Relaxed structures: amorphous SiO2/HfO2 with an oxide layer of 50% B and 50% Te

Each slab has the added oxide between SiO2 below and HfO2 above. Learned potentials melted, quenched and relaxed it. DFT then relaxed only its middle, for up to 12 steps.

A slab (B4Hf24O110Si24Te4), relaxed in r2SCAN:
166
Lattice="10.5 0 0 0 10.5 0 0 0 29" pbc="T T F"
O 4.413 2.258 5.053
O 3.94 5.146 5.103
O 2.058 3.404 5.242
O 4.41 7.723 5.357
O 5.436 10.142 5.444
O 2.868 0.084 5.514
O 1.858 6.798 5.512
Si 3.628 3.621 5.587
O 9.622 7.086 5.561
O 7.02 7.79 5.719
Si 4.308 0.776 5.802
O 0.536 1.276 5.75
Si 3.434 6.524 5.839
O 0.703 9.109 5.931
Si 5.616 8.594 6.008
O 10.113 3.799 6.082
Si 0.883 2.815 6.171
O 7.891 5.193 6.192
Si 0.564 7.515 6.189
Si 8.194 6.815 6.312
Si 1.424 10.497 6.25
O 8.135 2.381 6.904
Si 8.693 3.921 6.856
O 3.928 3.719 7.176
O 4.317 1.161 7.393
O 3.536 6.479 7.449
O 5.439 8.671 7.625
O 1.507 2.741 7.687
O 0.491 7.145 7.785
O 1.609 0.13 7.872
O 6.822 0.281 7.921
O 8.406 7.182 7.893
Si 4.563 2.6 8.13
Si 7.302 1.797 8.188
O 6.127 2.892 8.228
O 8.848 4.271 8.416
Si 1.221 1.483 8.674
Si 9.74 7.282 8.832
Si 6.03 9.64 8.775
O 10.134 1.551 8.879
Si 3.645 6.545 9.033
O 5.228 6.577 9.497
O 9.824 8.74 9.542
O 4.08 2.659 9.641
O 7.815 1.716 9.736
O 2.758 7.774 9.671
O 4.835 10.175 9.747
O 3.027 5.224 9.752
O 7.078 8.939 9.794
Si 8.815 4.691 9.964
O 9.684 6.095 9.977
O 1.86 1.569 10.16
Si 9.337 1.8 10.255
O 7.295 5.009 10.439
O 9.465 3.379 10.773
Si 6.023 5.964 10.798
Si 3.166 2.228 10.88
Si 9.961 9.351 11.044
O 9.807 0.504 11.163
Si 2.365 7.998 11.25
Si 3.264 5.109 11.365
Si 7.094 8.703 11.406
Si 4.574 10.144 11.363
O 0.902 8.717 11.531
O 4.872 5.189 11.635
O 2.795 3.575 11.735
O 6.599 7.193 11.687
O 3.945 1.101 11.76
O 3.528 8.988 11.792
O 2.494 6.483 11.941
O 8.65 8.849 11.909
O 6.023 9.771 12.048
O 6.141 3.813 14.041
O 3.535 5.12 14.017
O 6.863 1.643 14.445
O 1.987 9.441 14.371
O 1.071 1.232 14.598
B 3.05 6.283 14.608
B 6.996 2.985 14.726
O 7.08 8.062 14.66
O 3.86 7.376 14.785
B 1.245 10.403 14.94
O 8.71 5.924 14.975
Te 4.436 3.844 15.107
O 1.817 6.385 15.166
Te 8.854 7.76 15.21
B 6.879 0.54 15.279
Te 10.081 2.32 15.292
O 5.72 10.343 15.513
O 7.859 3.451 15.721
Hf 5.364 8.335 15.688
O 0.644 3.752 15.77
O 8.053 0.207 15.9
O 5.497 5.118 16.046
Hf 2.051 8.323 16.147
O 0.65 9.958 16.119
O 3.214 4.374 16.748
O 3.824 9.203 16.709
Hf 7.926 5.221 16.812
O 0.371 7.3 16.969
O 8.311 7.485 17.029
O 9.939 1.694 17.113
Hf 1.115 5.322 17.055
O 5.688 7.259 17.378
O 2.759 1.077 17.475
O 6.103 1.737 17.54
O 2.845 6.722 17.622
O 9.632 5.167 17.689
Hf 4.596 0.293 17.903
Hf 8.091 0.573 17.915
Hf 4.564 5.505 17.872
Hf 0.926 0.443 18.006
O 6.622 9.751 18.22
O 6.631 4.643 18.307
O 1.692 9.145 18.252
O 9.546 9.759 18.508
Hf 9.744 7.728 18.748
O 1.507 4.449 18.882
Hf 6.156 2.876 19.225
Te 2.625 2.981 19.206
Hf 6.136 8.109 19.226
O 4.348 4.085 19.317
Hf 2.783 7.917 19.299
O 4.351 9.293 19.291
O 4.608 1.489 19.643
O 7.819 1.7 19.564
O 7.951 7.184 19.584
O 1.055 1.524 19.667
O 4.55 6.753 19.663
O 0.92 7.036 19.682
O 2.71 2.836 21.329
O 6.211 2.833 21.327
O 9.712 2.833 21.327
O 2.71 8.086 21.337
O 6.209 8.084 21.331
O 9.715 8.083 21.334
O 2.713 0.308 21.526
O 6.213 0.308 21.524
O 9.716 0.307 21.526
O 2.712 5.56 21.529
O 6.211 5.559 21.527
O 9.714 5.558 21.527
Hf 0.964 1.423 21.813
Hf 4.463 1.423 21.812
Hf 7.965 1.421 21.811
Hf 0.963 6.674 21.821
Hf 4.462 6.674 21.82
Hf 7.963 6.672 21.818
Hf 2.711 4.086 22.915
Hf 6.212 4.084 22.913
Hf 9.713 4.084 22.913
Hf 2.713 9.339 22.919
Hf 6.213 9.337 22.915
Hf 9.715 9.336 22.917
O 0.96 2.791 23.286
O 4.465 2.792 23.282
O 7.962 2.792 23.281
O 0.962 5.231 23.343
O 4.461 5.232 23.343
O 7.962 5.232 23.34
O 0.961 8.041 23.295
O 4.468 8.043 23.291
O 7.96 8.044 23.286
O 0.965 10.483 23.342
O 4.462 10.485 23.339
O 7.964 10.485 23.338

A slab (B4Hf24O110Si24Te4), relaxed in r2SCAN:
166
Lattice="10.5 0 0 0 10.5 0 0 0 30" pbc="T T F"
O 0.461 9.756 5.474
O 0.655 1.933 5.579
O 9.621 7.134 5.669
O 3.019 0.403 5.906
O 9.746 4.379 5.973
Si 1.363 0.512 6.083
Si 9.87 8.713 6.167
O 8.379 9.39 6.157
Si 10.28 2.947 6.564
Si 9.252 5.818 6.617
O 5.738 10.232 6.586
O 7.651 5.815 7.022
O 3.642 8.702 7.024
Si 4.124 10.233 6.964
O 8.962 2.128 7.102
O 4.944 6.432 7.1
Si 7.14 9.61 7.214
O 2.16 6.698 7.563
O 0.056 8.493 7.62
O 1.25 0.537 7.699
Si 3.674 7.267 7.735
Si 6.43 6.566 7.815
O 0.745 3.134 7.879
O 6.796 8.162 7.878
O 10.139 5.967 7.973
Si 0.728 7.141 8.216
O 7.773 0.113 8.328
O 4.055 0.388 8.457
Si 8.644 1.46 8.554
Si 0.999 1.764 8.736
O 10.064 1.21 9.317
O 6.143 5.999 9.336
O 3.961 7.389 9.33
O 8.049 2.749 9.429
O 1.158 7.688 9.635
O 2.238 1.69 9.8
Si 3.696 0.912 9.92
O 4.892 1.953 10.268
Si 4.89 6.53 10.364
Si 8.393 3.564 10.83
O 3.733 10.171 10.988
O 9.883 3.014 11.227
O 8.63 5.183 11.221
O 4.144 5.299 11.191
Si 1.029 7.761 11.2
O 5.08 7.752 11.454
Si 5.708 2.315 11.628
O 6.971 3.334 11.586
O 0.548 6.278 11.602
O 10.401 8.831 11.638
O 1.986 3.738 11.906
O 2.457 8.053 11.874
Si 3.895 8.821 11.895
O 6.334 0.934 12.172
Si 3.496 4.235 12.309
Si 9.688 5.788 12.327
Si 0.492 3.255 12.405
O 4.558 3.03 12.516
O 7.95 9.435 12.719
Si 9.419 8.798 12.94
O 0.641 1.834 13.144
O 10.277 4.532 13.234
O 9.207 7.141 13.163
Si 7.372 0.368 13.273
O 4.151 9.175 13.448
O 8.636 1.343 13.544
O 3.345 4.849 13.821
O 10.182 9.812 14.006
Si 10.129 1.005 14.161
O 6.529 0.245 14.611
Te 1.571 6.775 14.696
B 3.847 8.928 14.765
B 2.838 4.338 15.05
O 2.787 8.148 15.213
O 2.778 3.066 15.436
O 10.439 1.578 15.595
O 2.271 5.379 15.814
O 0.219 7.169 15.839
O 4.575 9.462 15.758
Si 6.02 10.142 15.996
Te 6.895 4.968 16.159
O 6.362 3.101 16.441
O 7.028 9.044 16.566
Te 1.33 2.477 16.953
O 8.53 5.219 17.008
O 1.864 0.705 17.141
O 5.803 0.863 17.069
O 5.602 5.832 17.131
B 5.712 2.29 17.326
Te 0.115 8.879 17.281
O 8.998 10.332 17.29
B 8.017 9.281 17.565
O 8.942 8.085 17.761
O 5.075 2.51 18.478
O 2.533 2.565 18.627
O 0.793 7.55 18.665
O 7.343 9.707 18.843
O 0.072 1.993 18.914
O 3.673 4.829 18.922
O 7.108 4.572 19.006
O 0.278 4.921 18.997
O 0.33 9.93 19.006
Hf 8.792 5.72 19.074
O 7.166 7.035 19.111
O 3.764 7.322 19.093
O 3.85 10.3 19.116
O 7.428 1.783 19.158
Hf 2.029 0.632 19.293
Hf 5.713 0.577 19.324
Hf 5.423 5.876 19.295
Hf 9.058 0.645 19.381
Hf 2.061 5.927 19.364
Hf 3.693 3.284 20.316
Hf 7.155 3.265 20.537
Hf 0.251 3.358 20.499
Hf 7.342 8.38 20.546
O 8.948 4.349 20.631
Hf 0.322 8.476 20.582
Hf 3.86 8.636 20.564
O 5.683 9.624 20.749
O 2.03 4.417 20.797
O 5.391 4.39 20.761
O 9.161 7.066 20.801
O 2.039 9.61 20.771
O 9.053 9.623 20.751
O 2.047 1.836 20.949
O 5.443 1.823 20.926
O 9.146 1.857 21.031
O 1.921 7.076 21.003
O 5.51 7.126 21.008
O 0.284 2.987 22.642
O 3.781 2.988 22.639
O 7.282 2.989 22.64
O 0.286 8.24 22.636
O 3.784 8.238 22.637
O 7.286 8.24 22.637
O 0.283 0.46 22.836
O 3.783 0.461 22.832
O 7.285 0.463 22.834
O 0.28 5.711 22.836
O 3.784 5.712 22.835
O 7.281 5.711 22.834
Hf 2.033 1.575 23.124
Hf 5.534 1.576 23.122
Hf 9.035 1.576 23.125
Hf 2.032 6.825 23.12
Hf 5.533 6.827 23.121
Hf 9.031 6.825 23.122
Hf 0.282 4.239 24.226
Hf 3.782 4.239 24.224
Hf 7.28 4.239 24.224
Hf 0.283 9.487 24.223
Hf 3.783 9.489 24.222
Hf 7.284 9.49 24.222
O 2.034 0.134 24.649
O 5.532 0.135 24.646
O 2.033 2.943 24.597
O 5.532 2.943 24.594
O 9.034 2.944 24.597
O 2.032 5.385 24.647
O 5.532 5.385 24.649
O 2.032 8.194 24.591
O 5.535 8.195 24.592
O 9.033 8.194 24.593
O 9.032 0.136 24.651
O 9.029 5.385 24.65

A slab (B4Hf24O110Si24Te4), relaxed in r2SCAN:
166
Lattice="10.5 0 0 0 10.5 0 0 0 30" pbc="T T F"
O 3.448 8.718 5.494
O 0.634 7.739 5.649
O 6.03 9.548 5.624
O 8.596 8.468 5.982
O 4.009 0.845 6.09
Si 2.166 7.961 6.22
Si 4.506 9.771 6.205
O 7.993 0.663 6.255
O 9.42 3.087 6.374
O 2.666 6.396 6.446
Si 7.485 9.611 6.396
O 9.349 5.873 6.465
Si 9.773 7.464 6.538
O 10.472 0.589 6.64
O 3.148 3.468 6.558
Si 9.185 1.55 6.933
Si 3.411 1.947 7.153
Si 9.834 4.478 7.179
Si 2.521 4.906 7.154
O 0.948 4.583 7.328
O 1.863 9.152 7.334
Si 1.078 0.036 7.695
O 2.069 1.305 7.811
O 4.611 9.432 7.803
O 7.209 9.273 7.959
O 10.144 7.732 8.115
O 8.902 1.745 8.534
O 4.399 2.02 8.45
O 3.348 5.159 8.511
O 9.188 4.302 8.668
Si 5.838 8.989 8.757
O 0.243 10.16 9.035
O 5.655 7.423 9.146
Si 10.482 8.591 9.459
Si 9.108 2.954 9.55
Si 3.743 4.989 10.045
Si 4.165 2.152 10.098
O 1.308 7.861 10.053
O 5.34 5.139 10.239
O 5.927 9.749 10.188
O 10.48 2.88 10.398
O 3.274 3.488 10.429
Si 6.117 6.546 10.4
O 7.697 6.139 10.452
O 7.905 2.98 10.582
O 9.337 8.525 10.61
O 3.452 0.875 10.799
O 0.902 5.323 10.797
O 5.522 2.424 10.935
O 3.213 6.227 10.94
Si 1.684 6.708 11.117
Si 0.288 4.011 11.509
Si 6.772 3.078 11.7
O 5.792 7.531 11.675
Si 6.013 9.165 11.714
Si 8.174 5.611 11.926
O 9.417 4.611 12.155
Si 8.905 8.511 12.192
Si 3.442 0.251 12.317
O 6.891 4.639 12.331
O 7.517 9.375 12.33
O 2.168 9.769 12.462
O 4.843 9.913 12.546
O 1.424 7.236 12.607
O 1.129 3.278 12.67
O 8.541 6.984 12.712
O 7.095 2.216 13.063
O 10.141 9.076 13.073
Si 1.238 8.716 13.311
O 3.293 1.431 13.42
O 4.733 3.321 13.692
B 3.588 2.646 13.948
Te 6.522 3.167 14.649
Te 0.768 3.275 14.624
O 2.68 3.359 14.793
O 1.702 8.636 14.82
O 0.719 1.445 14.915
O 5.709 1.735 15.634
Te 4.329 5.685 15.664
O 8.045 2.356 15.759
B 0.975 0.575 16.049
O 4.744 9.243 15.982
O 2.877 6.641 16.303
O 2.25 0.235 16.377
Te 6.479 8.714 16.393
O 4.76 4.087 16.59
Hf 2.761 8.813 16.55
O 10.399 0.096 16.68
Si 6.996 1.523 16.689
O 10.443 3.88 16.72
O 10.071 6.341 16.659
O 5.548 6.76 16.689
B 9.81 5.081 17.032
O 7.189 10.454 16.956
O 6.675 2.268 18.113
O 8.999 4.941 18.197
O 1.302 8.577 18.196
O 6.532 8.38 18.297
O 3.807 8.527 18.391
O 9.166 1.708 18.526
O 1.226 1.775 18.516
O 9.233 8.729 18.473
O 3.825 5.328 18.558
Hf 10.402 7.028 18.588
Hf 10.263 0.004 18.669
Hf 5.037 3.609 18.689
O 0.992 5.212 18.725
O 6.318 5.215 18.678
Hf 10.392 3.348 18.83
Hf 5.023 6.922 18.903
O 4.367 1.489 18.976
B 4.764 0.48 19.822
Hf 7.81 8.603 19.946
Hf 2.476 1.723 20.042
Hf 7.689 1.774 19.955
Hf 7.752 5.146 20.009
Hf 2.449 5.253 20.046
Hf 2.478 8.658 19.985
O 3.538 3.482 20.118
O 8.892 6.854 20.052
O 8.642 10.445 20.198
O 6.041 0.214 20.265
O 8.871 3.463 20.285
O 1.069 10.388 20.346
O 6.285 3.387 20.438
O 3.616 6.993 20.42
O 1.064 7.112 20.41
O 3.659 10.386 20.406
O 1.085 3.39 20.515
O 6.356 7.058 20.483
O 2.188 1.727 22.119
O 7.438 1.717 22.119
O 2.191 5.215 22.113
O 7.44 5.219 22.116
O 2.191 8.719 22.118
O 7.441 8.713 22.119
O 4.913 1.717 22.312
O 10.161 1.722 22.31
O 4.915 5.216 22.309
O 10.164 5.219 22.306
O 4.915 8.716 22.31
O 10.166 8.722 22.312
Hf 0.782 3.47 22.6
Hf 6.03 3.468 22.602
Hf 0.782 6.968 22.597
Hf 6.033 6.966 22.602
Hf 0.779 10.472 22.602
Hf 6.03 10.466 22.603
Hf 3.445 1.718 23.701
Hf 8.695 1.719 23.703
Hf 3.446 5.216 23.698
Hf 8.698 5.217 23.7
Hf 3.446 8.715 23.7
Hf 8.696 8.717 23.701
O 2.153 3.474 24.075
O 4.595 3.467 24.126
O 7.405 3.471 24.072
O 9.846 3.469 24.125
O 2.154 6.968 24.069
O 4.595 6.966 24.126
O 7.405 6.968 24.076
O 9.846 6.967 24.122
O 2.152 10.474 24.072
O 4.592 10.465 24.125
O 7.402 10.467 24.072
O 9.843 10.47 24.128

A slab (B4Hf24O110Si24Te4), relaxed in r2SCAN:
166
Lattice="10.5 0 0 0 10.5 0 0 0 29" pbc="T T F"
O 6.463 9.793 5.136
O 0.962 0.732 5.189
O 8.982 10.395 5.197
O 3.79 0.089 5.417
O 9.45 2.54 5.438
O 8.366 7.775 5.374
O 7.145 3.904 5.517
O 9.337 5.275 5.747
Si 7.912 9.303 5.715
Si 9.97 1.032 5.797
O 4.889 5.607 5.82
O 4.597 8.189 5.864
Si 5.062 9.721 5.974
Si 2.286 0.317 6.053
O 4.737 3.018 6.06
Si 8.681 3.822 6.085
Si 5.747 4.28 6.251
Si 9.066 6.73 6.428
Si 4.341 6.861 6.725
O 0.046 7.358 6.759
O 1.889 9.407 6.765
O 2.49 1.681 6.927
O 2.732 6.909 7.07
Si 3.699 2.698 7.249
Si 1.471 7.931 7.322
O 7.829 9.237 7.348
O 9.979 0.842 7.413
O 5.452 10.163 7.513
O 8.748 3.639 7.704
O 8.011 6.479 7.688
O 3.157 4.156 7.79
O 6.177 4.528 7.802
O 5.326 6.929 8.034
O 0.675 4.201 8.428
Si 6.609 5.971 8.409
Si 6.807 9.943 8.403
O 4.516 2.015 8.468
O 7.742 0.695 8.893
Si 9.377 0.785 8.922
O 1.324 8.176 8.903
Si 9.739 3.692 8.971
Si 2.144 4.172 9.039
O 9.758 2.207 9.626
O 10.018 10.007 9.708
O 6.284 9.251 9.773
O 2.439 2.799 9.865
Si 4.019 2.386 9.967
O 9.35 4.834 10.045
O 2.386 5.412 10.021
O 6.806 6.048 9.992
Si 0.462 8.747 10.133
O 4.859 3.69 10.47
O 10.066 7.463 10.609
O 4.147 1.241 11.079
Si 9.789 5.952 11.127
O 1.494 9.21 11.296
Si 5.778 9.194 11.323
O 4.169 9.043 11.524
Si 2.243 5.536 11.633
Si 6.885 6.342 11.58
O 0.621 5.401 11.937
O 6.502 7.873 11.932
Si 4.853 4.098 12.048
O 2.724 6.998 11.977
O 6.167 0.083 12.111
O 8.441 6.096 12.052
Si 2.742 8.586 12.143
O 5.862 5.326 12.315
O 3.283 4.511 12.387
Si 5.008 1.188 12.472
O 5.366 2.75 12.818
O 4.181 0.604 13.716
O 2.49 8.908 13.719
O 10.297 2.773 14.209
O 8.329 4.581 14.442
Te 9.503 6.025 14.633
O 2.073 1.982 14.681
O 2.779 6.806 14.74
B 2.365 8.13 14.885
B 0.767 2.188 15.008
O 8.1 7.193 15.202
O 8.112 1.128 15.281
Te 3.419 0.772 15.473
B 8.483 8.469 15.65
Te 8.928 2.918 15.666
O 7.451 9.381 15.774
O 9.76 8.748 15.918
Te 3.147 5.352 15.965
O 1.912 8.678 16.014
O 4.644 1.993 16.077
O 10.348 5.249 16.117
B 7.59 0.207 16.177
O 0.208 1.919 16.232
O 4.951 5.643 16.154
O 7.076 0.483 17.417
O 2.288 6.201 17.438
Hf 0.558 9.064 17.517
O 1.844 0.377 17.709
O 6.862 3.703 17.786
O 7.062 7.229 17.912
O 4.576 0.066 17.968
O 9.788 0.146 17.986
O 1.641 3.584 17.961
O 9.616 3.56 18.021
O 4.364 3.77 18.03
Hf 5.588 2.058 18.113
O 10.15 7.224 18.116
O 4.541 7.276 18.094
Hf 0.412 5.28 18.217
Hf 5.745 5.488 18.204
Hf 5.725 8.864 18.308
Hf 0.522 1.88 18.362
O 1.952 8.754 19.101
Hf 3.078 0.101 19.388
Hf 8.49 7.234 19.418
Hf 8.408 0.187 19.481
Hf 3.006 3.67 19.503
Hf 8.181 3.66 19.457
Hf 3.06 7.085 19.46
O 7.113 1.866 19.551
O 7.144 9.084 19.623
O 7.177 5.435 19.659
O 1.931 1.836 19.804
O 4.422 1.907 19.817
O 1.834 5.444 19.754
O 9.668 1.892 19.944
O 4.439 5.431 19.899
O 9.647 5.388 19.861
O 4.409 8.935 19.947
O 9.613 8.957 19.961
O 3.263 0.168 21.58
O 8.515 0.173 21.566
O 3.263 3.657 21.587
O 8.516 3.669 21.566
O 3.265 7.155 21.579
O 8.518 7.167 21.563
O 0.54 0.17 21.776
O 5.786 0.169 21.764
O 0.541 3.668 21.779
O 5.788 3.667 21.769
O 0.544 7.17 21.77
O 5.789 7.166 21.76
Hf 4.668 1.917 22.066
Hf 9.925 1.92 22.058
Hf 4.671 5.415 22.065
Hf 9.926 5.42 22.054
Hf 4.673 8.916 22.057
Hf 9.928 8.919 22.055
Hf 7.256 0.17 23.149
Hf 7.259 7.169 23.146
Hf 2.008 0.165 23.167
Hf 2.006 3.664 23.171
Hf 7.26 3.67 23.151
Hf 2.008 7.165 23.165
O 3.299 1.91 23.544
O 8.547 1.923 23.523
O 3.298 5.414 23.539
O 8.548 5.423 23.518
O 3.3 8.911 23.528
O 8.547 8.92 23.516
O 0.856 1.917 23.595
O 6.108 1.919 23.585
O 0.856 5.42 23.591
O 6.108 5.423 23.585
O 0.857 8.917 23.592
O 6.108 8.919 23.578

A slab (B4Hf24O110Si24Te4), relaxed in r2SCAN:
166
Lattice="10.5 0 0 0 10.5 0 0 0 30" pbc="T T F"
O 3.967 4.629 5.448
O 3.258 1.998 5.684
O 1.226 3.705 5.74
O 4.621 7.228 5.781
Si 2.859 3.557 6.043
O 6.643 5.344 6.111
Si 5.016 5.669 6.195
O 6.356 9.007 6.446
O 9.648 1.973 6.512
O 9.304 4.615 6.492
O 8.404 7.239 6.549
O 3.869 9.921 6.5
Si 10.417 3.417 6.722
Si 4.815 8.59 6.715
O 8.76 9.915 6.673
Si 3.644 0.997 6.93
Si 8.084 5.656 6.876
Si 7.81 8.662 7.078
Si 8.967 0.831 7.461
O 5.014 1.647 7.519
O 2.965 3.715 7.655
O 4.716 5.544 7.773
O 7.546 1.38 8.019
O 2.458 1.23 8.073
O 0.539 3.223 8.241
O 4.599 8.04 8.245
O 2.336 6.853 8.429
O 8.011 5.58 8.505
Si 2.073 2.758 8.607
Si 6.07 1.26 8.666
Si 3.93 6.607 8.671
O 7.625 8.585 8.711
O 9.85 0.458 8.755
O 5.637 10.237 9.034
O 10.43 6.488 9.229
O 0.984 8.976 9.32
Si 1.238 7.389 9.499
Si 9.039 5.821 9.715
Si 6.587 9.166 9.812
O 5.956 2.161 9.988
Si 0.114 10.196 9.973
O 2.522 3.121 10.108
O 4.081 6.06 10.177
O 9.296 4.375 10.392
O 0.849 0.979 10.691
O 5.779 8.055 10.659
O 8.355 6.757 10.83
O 7.356 10.036 10.946
O 1.841 7.158 11.006
O 9.923 9.451 11.244
Si 3.161 6.345 11.483
Si 5.973 2.487 11.57
Si 2.942 3.378 11.65
O 7.2 3.502 11.822
Si 8.772 3.892 11.847
O 4.496 3.046 11.934
Si 0.54 1.699 12.126
O 2.716 4.922 12.101
O 9.747 2.658 12.201
Si 5.598 7.767 12.252
Si 8.26 6.624 12.447
O 1.918 2.468 12.538
O 4.088 7.217 12.495
Si 6.987 10.305 12.513
O 6.226 1.226 12.556
O 6.662 6.674 12.795
O 8.875 5.17 12.859
Si 9.728 9.37 12.878
O 5.894 9.182 13.008
O 9.005 7.867 13.083
O 0.24 0.516 13.197
O 8.374 10.248 13.334
O 0.55 8.765 13.813
Te 1.823 10.045 14.397
O 3.014 8.547 14.867
B 3.914 8.672 15.892
O 8.374 2.808 16.012
O 7.479 5.035 15.969
O 1.039 10.12 16.08
B 4.936 0.644 16.347
O 4.068 1.748 16.298
O 4.457 9.857 16.284
O 6.26 0.834 16.435
B 8.493 4.108 16.392
O 8.883 7.494 16.424
O 4.251 7.521 16.567
Te 2.869 6.111 16.662
O 1.408 7.266 16.826
Te 7.293 6.642 16.975
Hf 10.411 8.607 17.008
O 2.151 3.765 17.204
Hf 7.895 1.412 17.328
O 9.409 4.553 17.251
O 9.189 10.315 17.529
Te 2.754 2.011 17.693
O 3.246 5.89 18.48
O 7.651 5.935 18.68
O 7.839 2.866 18.814
O 4.163 0.768 18.935
O 10.236 8.22 18.914
O 7.171 0.506 19.099
O 3.538 3.098 19.101
O 0.359 3.075 19.236
O 0.339 5.648 19.183
O 4.001 8.489 19.222
O 7.201 8.503 19.21
Hf 9.172 4.471 19.268
Hf 1.962 4.505 19.486
Hf 5.465 9.772 19.576
Hf 8.894 9.764 19.584
O 0.483 10.487 19.781
O 5.528 6.038 20.52
Hf 0.21 7.1 20.638
Hf 3.926 7.144 20.615
B 1.545 10.076 20.57
Hf 3.988 1.914 20.748
Hf 7.245 2.009 20.673
Hf 7.207 7.053 20.678
Hf 0.261 1.867 20.793
O 8.965 5.973 20.806
O 2.125 6.13 20.829
O 8.951 0.804 20.898
O 2.212 0.692 21.026
O 1.746 8.796 21.028
O 5.575 0.654 21.066
O 5.579 3.182 21.127
O 9.023 3.296 21.123
O 2.047 3.299 21.182
O 5.571 8.51 21.229
O 9.062 8.509 21.182
O 0.29 2.143 22.819
O 3.795 2.143 22.823
O 7.291 2.145 22.822
O 0.292 7.392 22.819
O 3.794 7.393 22.822
O 7.287 7.394 22.824
O 0.294 4.668 23.014
O 3.795 4.67 23.015
O 7.289 4.671 23.016
O 0.292 9.92 23.014
O 3.795 9.92 23.015
O 7.29 9.922 23.014
Hf 2.045 3.554 23.302
Hf 5.542 3.553 23.306
Hf 9.041 3.554 23.303
Hf 2.043 8.806 23.301
Hf 5.543 8.803 23.305
Hf 9.041 8.805 23.303
Hf 0.293 0.892 24.403
Hf 3.795 0.889 24.406
Hf 7.293 0.89 24.406
Hf 0.294 6.14 24.402
Hf 3.794 6.14 24.405
Hf 7.291 6.139 24.407
O 2.039 2.186 24.776
O 5.546 2.184 24.782
O 9.045 2.184 24.778
O 2.046 4.992 24.829
O 5.541 4.989 24.837
O 9.042 4.99 24.829
O 2.04 7.434 24.772
O 5.542 7.433 24.78
O 9.044 7.431 24.773
O 2.045 10.244 24.827
O 5.543 10.241 24.833
O 9.042 10.242 24.829
